Relaxed crystal structures

VAl31Bi16Sb16 (C2), relaxed in r2SCAN+rVV10:
{"group": "C2", "cell": {"a": 27.931, "b": 12.498, "c": 12.498, "beta": 116.57}, "sites": [["V", "2a", 0, 0, 0], ["Al", "2a", 0, 0.5018, 0], ["Al", "2b", 0, 0.0018, 0.5], ["Al", "2b", 0, 0.5016, 0.5], ["Al", "4c", 0.0002, 0.2612, 0.7498], ["Al", "4c", 0.0001, 0.7607, 0.2503], ["Al", "4c", 0.1254, 0.0061, 0.3715], ["Al", "4c", 0.1249, 0.0067, 0.8705], ["Al", "4c", 0.1249, 0.2563, 0.1291], ["Al", "4c", 0.125, 0.2561, 0.6295], ["Al", "4c", 0.125, 0.506, 0.3704], ["Al", "4c", 0.1249, 0.5065, 0.8704], ["Al", "4c", 0.1254, 0.7558, 0.1303], ["Al", "4c", 0.1248, 0.7563, 0.6296], ["Al", "4c", 0.25, 0.0108, 0.2499], ["Al", "4c", 0.25, 0.0105, 0.7504], ["Al", "4c", 0.2499, 0.2516, 0.4997], ["Al", "4c", 0.2499, 0.7517, 0.9999], ["Bi", "4c", 0.0625, 0.1313, 0.4374], ["Bi", "4c", 0.0619, 0.1308, 0.9374], ["Bi", "4c", 0.0625, 0.6309, 0.4377], ["Bi", "4c", 0.0625, 0.6315, 0.9377], ["Bi", "4c", 0.1874, 0.3813, 0.0621], ["Bi", "4c", 0.1875, 0.8814, 0.0624], ["Bi", "4c", 0.1875, 0.3812, 0.5626], ["Bi", "4c", 0.1877, 0.8809, 0.5633], ["Sb", "4c", 0.0624, 0.3812, 0.1874], ["Sb", "4c", 0.0624, 0.8814, 0.6876], ["Sb", "4c", 0.0626, 0.3815, 0.6873], ["Sb", "4c", 0.0632, 0.8807, 0.189], ["Sb", "4c", 0.1874, 0.1313, 0.3121], ["Sb", "4c", 0.1874, 0.6312, 0.8124], ["Sb", "4c", 0.1876, 0.1313, 0.8126], ["Sb", "4c", 0.1878, 0.6307, 0.313]]}

NiAl31Bi16Sb16 (C2), relaxed in r2SCAN+rVV10:
{"group": "C2", "cell": {"a": 27.879, "b": 12.471, "c": 12.472, "beta": 116.57}, "sites": [["Ni", "2a", 0, 0, 0], ["Al", "2a", 0, 0.4957, 0], ["Al", "2b", 0, 0.496, 0.5], ["Al", "2b", 0, 0.9958, 0.5], ["Al", "4c", 0.0003, 0.2345, 0.7526], ["Al", "4c", 0.0005, 0.7386, 0.2486], ["Al", "4c", 0.1241, 0.2392, 0.1184], ["Al", "4c", 0.1237, 0.7435, 0.1199], ["Al", "4c", 0.1238, 0.9903, 0.3759], ["Al", "4c", 0.1241, 0.9919, 0.8805], ["Al", "4c", 0.1249, 0.2411, 0.6202], ["Al", "4c", 0.1249, 0.4911, 0.379], ["Al", "4c", 0.125, 0.4914, 0.8798], ["Al", "4c", 0.125, 0.7417, 0.6205], ["Al", "4c", 0.25, 0.2458, 0.4999], ["Al", "4c", 0.25, 0.246, 0.9999], ["Al", "4c", 0.25, 0.487, 0.2502], ["Al", "4c", 0.2498, 0.9868, 0.25], ["Bi", "4c", 0.0585, 0.8736, 0.1761], ["Bi", "4c", 0.0625, 0.3657, 0.1871], ["Bi", "4c", 0.0624, 0.3656, 0.6883], ["Bi", "4c", 0.0624, 0.8665, 0.6879], ["Bi", "4c", 0.1872, 0.1163, 0.3123], ["Bi", "4c", 0.1872, 0.1162, 0.8128], ["Bi", "4c", 0.1875, 0.6163, 0.8124], ["Bi", "4c", 0.187, 0.6175, 0.3117], ["Sb", "4c", 0.0598, 0.1103, 0.9404], ["Sb", "4c", 0.0624, 0.1161, 0.4369], ["Sb", "4c", 0.0623, 0.6167, 0.9374], ["Sb", "4c", 0.0626, 0.617, 0.4369], ["Sb", "4c", 0.1873, 0.3658, 0.0627], ["Sb", "4c", 0.1874, 0.3664, 0.5624], ["Sb", "4c", 0.1873, 0.8664, 0.0625], ["Sb", "4c", 0.1872, 0.8668, 0.5612]]}

FeAl31Bi16Sb16 (C2), relaxed in r2SCAN+rVV10:
{"group": "C2", "cell": {"a": 27.91, "b": 12.488, "c": 12.488, "beta": 116.56}, "sites": [["Fe", "2a", 0, 0, 0], ["Al", "2a", 0, 0.5035, 0], ["Al", "2b", 0, 0.0034, 0.5], ["Al", "2b", 0, 0.5032, 0.5], ["Al", "4c", 0.0003, 0.262, 0.7508], ["Al", "4c", 0.0002, 0.7632, 0.2496], ["Al", "4c", 0.1245, 0.0088, 0.8709], ["Al", "4c", 0.125, 0.0077, 0.3703], ["Al", "4c", 0.1245, 0.2573, 0.1286], ["Al", "4c", 0.125, 0.2578, 0.6295], ["Al", "4c", 0.125, 0.5077, 0.3704], ["Al", "4c", 0.1249, 0.5082, 0.8705], ["Al", "4c", 0.1249, 0.7584, 0.1301], ["Al", "4c", 0.1249, 0.7581, 0.6297], ["Al", "4c", 0.25, 0.0123, 0.7503], ["Al", "4c", 0.25, 0.0125, 0.2498], ["Al", "4c", 0.2499, 0.2533, 0.4997], ["Al", "4c", 0.2499, 0.7535, 0], ["Bi", "4c", 0.0606, 0.1301, 0.9389], ["Bi", "4c", 0.0624, 0.1329, 0.4372], ["Bi", "4c", 0.0625, 0.6334, 0.9377], ["Bi", "4c", 0.0625, 0.633, 0.4374], ["Bi", "4c", 0.1873, 0.3826, 0.0621], ["Bi", "4c", 0.1873, 0.8832, 0.0623], ["Bi", "4c", 0.1875, 0.3829, 0.5626], ["Bi", "4c", 0.1875, 0.8828, 0.5627], ["Sb", "4c", 0.0624, 0.3828, 0.1873], ["Sb", "4c", 0.0624, 0.8832, 0.6878], ["Sb", "4c", 0.0621, 0.8847, 0.1858], ["Sb", "4c", 0.0626, 0.3828, 0.6877], ["Sb", "4c", 0.1873, 0.1329, 0.3121], ["Sb", "4c", 0.1874, 0.1329, 0.8128], ["Sb", "4c", 0.1875, 0.633, 0.8125], ["Sb", "4c", 0.1876, 0.6328, 0.3126]]}

CoAl31Bi16Sb16 (C2), relaxed in r2SCAN+rVV10:
{"group": "C2", "cell": {"a": 27.882, "b": 12.48, "c": 12.479, "beta": 116.57}, "sites": [["Co", "2a", 0, 0, 0], ["Al", "2a", 0, 0.5032, 0], ["Al", "2b", 0, 0.0033, 0.5], ["Al", "2b", 0, 0.503, 0.5], ["Al", "4c", 0.0008, 0.2608, 0.7524], ["Al", "4c", 0.0006, 0.7641, 0.2489], ["Al", "4c", 0.1242, 0.0064, 0.3681], ["Al", "4c", 0.1239, 0.0094, 0.8712], ["Al", "4c", 0.1239, 0.2558, 0.127], ["Al", "4c", 0.1243, 0.7592, 0.1305], ["Al", "4c", 0.125, 0.2573, 0.6293], ["Al", "4c", 0.125, 0.5074, 0.3702], ["Al", "4c", 0.1248, 0.508, 0.8706], ["Al", "4c", 0.1248, 0.7579, 0.6297], ["Al", "4c", 0.2497, 0.0122, 0.2495], ["Al", "4c", 0.25, 0.012, 0.7502], ["Al", "4c", 0.2499, 0.2528, 0.4995], ["Al", "4c", 0.2499, 0.7534, 0.0001], ["Bi", "4c", 0.0594, 0.1273, 0.9399], ["Bi", "4c", 0.0624, 0.1327, 0.4367], ["Bi", "4c", 0.0624, 0.6331, 0.437], ["Bi", "4c", 0.0624, 0.6335, 0.9377], ["Bi", "4c", 0.1872, 0.3821, 0.0623], ["Bi", "4c", 0.187, 0.8828, 0.062], ["Bi", "4c", 0.1873, 0.8828, 0.5621], ["Bi", "4c", 0.1876, 0.3827, 0.5626], ["Sb", "4c", 0.0606, 0.8869, 0.1813], ["Sb", "4c", 0.0624, 0.3822, 0.1874], ["Sb", "4c", 0.0624, 0.883, 0.688], ["Sb", "4c", 0.0626, 0.3824, 0.6878], ["Sb", "4c", 0.1871, 0.1327, 0.3118], ["Sb", "4c", 0.1873, 0.1325, 0.8129], ["Sb", "4c", 0.1875, 0.6327, 0.8125], ["Sb", "4c", 0.1875, 0.6328, 0.3124]]}

TiAl31Bi16Sb16 (C2), relaxed in r2SCAN+rVV10:
{"group": "C2", "cell": {"a": 27.919, "b": 12.531, "c": 12.494, "beta": 116.54}, "sites": [["Ti", "2a", 0, 0, 0], ["Al", "2a", 0, 0.5025, 0], ["Al", "2b", 0, 0.0024, 0.5], ["Al", "2b", 0, 0.5021, 0.5], ["Al", "4c", 0.0002, 0.2631, 0.7491], ["Al", "4c", 0.0002, 0.7599, 0.2514], ["Al", "4c", 0.1253, 0.0066, 0.3713], ["Al", "4c", 0.1246, 0.0076, 0.8709], ["Al", "4c", 0.1249, 0.2566, 0.6292], ["Al", "4c", 0.1252, 0.5066, 0.3708], ["Al", "4c", 0.125, 0.5071, 0.8703], ["Al", "4c", 0.1247, 0.757, 0.6297], ["Al", "4c", 0.1255, 0.2586, 0.1296], ["Al", "4c", 0.1261, 0.7547, 0.1312], ["Al", "4c", 0.2492, 0.0111, 0.7498], ["Al", "4c", 0.25, 0.0115, 0.2499], ["Al", "4c", 0.2498, 0.252, 0.4996], ["Al", "4c", 0.2499, 0.7526, 0.9999], ["Bi", "4c", 0.0623, 0.1319, 0.4369], ["Bi", "4c", 0.0623, 0.1351, 0.9375], ["Bi", "4c", 0.0626, 0.6309, 0.4385], ["Bi", "4c", 0.0626, 0.6318, 0.9376], ["Bi", "4c", 0.1875, 0.8812, 0.5628], ["Bi", "4c", 0.1873, 0.8821, 0.0626], ["Bi", "4c", 0.1876, 0.3816, 0.5628], ["Bi", "4c", 0.188, 0.3829, 0.0626], ["Sb", "4c", 0.0623, 0.8822, 0.6878], ["Sb", "4c", 0.0625, 0.3823, 0.1877], ["Sb", "4c", 0.0627, 0.3826, 0.6869], ["Sb", "4c", 0.064, 0.8777, 0.1912], ["Sb", "4c", 0.1873, 0.132, 0.3118], ["Sb", "4c", 0.1872, 0.1322, 0.8128], ["Sb", "4c", 0.1884, 0.6302, 0.3137], ["Sb", "4c", 0.1875, 0.6321, 0.8125]]}

CuAl31Bi16Sb16 (C2), relaxed in r2SCAN+rVV10:
{"group": "C2", "cell": {"a": 27.858, "b": 12.478, "c": 12.475, "beta": 116.48}, "sites": [["Cu", "2a", 0, 0, 0], ["Al", "2a", 0, 0.5086, 0], ["Al", "2b", 0, 0.0088, 0.5], ["Al", "2b", 0, 0.508, 0.5], ["Al", "4c", 0.0011, 0.2656, 0.7534], ["Al", "4c", 0.0011, 0.77, 0.2489], ["Al", "4c", 0.1233, 0.0157, 0.8717], ["Al", "4c", 0.1244, 0.011, 0.3685], ["Al", "4c", 0.1236, 0.2608, 0.1263], ["Al", "4c", 0.1242, 0.7647, 0.1316], ["Al", "4c", 0.1249, 0.2626, 0.6292], ["Al", "4c", 0.125, 0.5128, 0.3704], ["Al", "4c", 0.1246, 0.5137, 0.8707], ["Al", "4c", 0.1247, 0.7633, 0.63], ["Al", "4c", 0.25, 0.0171, 0.7507], ["Al", "4c", 0.2497, 0.0176, 0.2494], ["Al", "4c", 0.2499, 0.258, 0.4993], ["Al", "4c", 0.2499, 0.759, 0.0003], ["Bi", "4c", 0.0584, 0.1318, 0.9413], ["Bi", "4c", 0.0624, 0.1382, 0.4364], ["Bi", "4c", 0.0624, 0.6385, 0.4373], ["Bi", "4c", 0.0623, 0.6397, 0.9379], ["Bi", "4c", 0.187, 0.3876, 0.0618], ["Bi", "4c", 0.1874, 0.888, 0.5629], ["Bi", "4c", 0.1867, 0.8886, 0.0619], ["Bi", "4c", 0.1876, 0.3881, 0.5627], ["Sb", "4c", 0.0608, 0.8932, 0.1817], ["Sb", "4c", 0.0624, 0.3878, 0.1875], ["Sb", "4c", 0.0622, 0.8887, 0.6884], ["Sb", "4c", 0.0626, 0.3878, 0.6879], ["Sb", "4c", 0.187, 0.1381, 0.3117], ["Sb", "4c", 0.1872, 0.1381, 0.8132], ["Sb", "4c", 0.1875, 0.6383, 0.8128], ["Sb", "4c", 0.1877, 0.638, 0.3127]]}

CrAl31Bi16Sb16 (C2), relaxed in r2SCAN+rVV10:
{"group": "C2", "cell": {"a": 27.887, "b": 12.454, "c": 12.522, "beta": 116.26}, "sites": [["Cr", "2a", 0, 0, 0], ["Al", "2a", 0, 0.5148, 0], ["Al", "2b", 0, 0.0146, 0.5], ["Al", "2b", 0, 0.5128, 0.5], ["Al", "4c", 0.0003, 0.2719, 0.2496], ["Al", "4c", 0.0012, 0.7747, 0.2513], ["Al", "4c", 0.1241, 0.0184, 0.8713], ["Al", "4c", 0.1241, 0.2665, 0.1296], ["Al", "4c", 0.1239, 0.5201, 0.8704], ["Al", "4c", 0.1252, 0.2689, 0.6311], ["Al", "4c", 0.1252, 0.5184, 0.3707], ["Al", "4c", 0.1249, 0.7683, 0.6304], ["Al", "4c", 0.1249, 0.7706, 0.1321], ["Al", "4c", 0.1279, 0.0192, 0.3798], ["Al", "4c", 0.2488, 0.5225, 0.2459], ["Al", "4c", 0.2499, 0.2643, 0], ["Al", "4c", 0.25, 0.2642, 0.5001], ["Al", "4c", 0.2499, 0.5235, 0.7501], ["Bi", "4c", 0.0602, 0.1414, 0.9389], ["Bi", "4c", 0.0619, 0.6473, 0.9382], ["Bi", "4c", 0.063, 0.1449, 0.4391], ["Bi", "4c", 0.0626, 0.6435, 0.4382], ["Bi", "4c", 0.1859, 0.3929, 0.0598], ["Bi", "4c", 0.1875, 0.8942, 0.0629], ["Bi", "4c", 0.1875, 0.3941, 0.563], ["Bi", "4c", 0.1893, 0.8932, 0.5684], ["Sb", "4c", 0.0624, 0.3945, 0.1874], ["Sb", "4c", 0.0623, 0.3939, 0.6885], ["Sb", "4c", 0.0622, 0.8943, 0.6873], ["Sb", "4c", 0.0659, 0.8984, 0.1982], ["Sb", "4c", 0.1874, 0.1435, 0.8138], ["Sb", "4c", 0.1873, 0.6439, 0.8132], ["Sb", "4c", 0.1877, 0.144, 0.3134], ["Sb", "4c", 0.1877, 0.6438, 0.3125]]}

TiAl31Bi16Sb16 (C2), relaxed in HSEsol:
{"group": "C2", "cell": {"a": 27.556, "b": 12.504, "c": 12.517, "beta": 116.99}, "sites": [["Ti", "2a", 0, 0, 0], ["Al", "2a", 0, 0.5029, 0], ["Al", "2b", 0, 0.0028, 0.5], ["Al", "2b", 0, 0.5022, 0.5], ["Al", "4c", 0.0001, 0.2635, 0.2522], ["Al", "4c", 0.0001, 0.7593, 0.7477], ["Al", "4c", 0.1249, 0.0078, 0.8702], ["Al", "4c", 0.1246, 0.2568, 0.1282], ["Al", "4c", 0.1253, 0.2568, 0.6296], ["Al", "4c", 0.1252, 0.5067, 0.3707], ["Al", "4c", 0.1251, 0.5071, 0.871], ["Al", "4c", 0.1253, 0.7564, 0.1302], ["Al", "4c", 0.1252, 0.7569, 0.6295], ["Al", "4c", 0.1256, 0.0069, 0.373], ["Al", "4c", 0.2499, 0.0113, 0.2499], ["Al", "4c", 0.2497, 0.2525, 0.4994], ["Al", "4c", 0.2497, 0.5109, 0.2492], ["Al", "4c", 0.2498, 0.7529, 0.9999], ["Bi", "4c", 0.0614, 0.1338, 0.9338], ["Bi", "4c", 0.0626, 0.1323, 0.438], ["Bi", "4c", 0.0628, 0.6306, 0.4388], ["Bi", "4c", 0.0626, 0.6321, 0.9377], ["Bi", "4c", 0.1874, 0.3816, 0.0622], ["Bi", "4c", 0.1872, 0.8825, 0.0623], ["Bi", "4c", 0.1876, 0.382, 0.5626], ["Bi", "4c", 0.1881, 0.8817, 0.5639], ["Sb", "4c", 0.0625, 0.3821, 0.1874], ["Sb", "4c", 0.0629, 0.3829, 0.6869], ["Sb", "4c", 0.0634, 0.8787, 0.1932], ["Sb", "4c", 0.0627, 0.882, 0.6873], ["Sb", "4c", 0.1871, 0.1318, 0.3117], ["Sb", "4c", 0.1879, 0.1319, 0.8129], ["Sb", "4c", 0.1879, 0.6317, 0.3131], ["Sb", "4c", 0.1876, 0.6319, 0.8127]]}
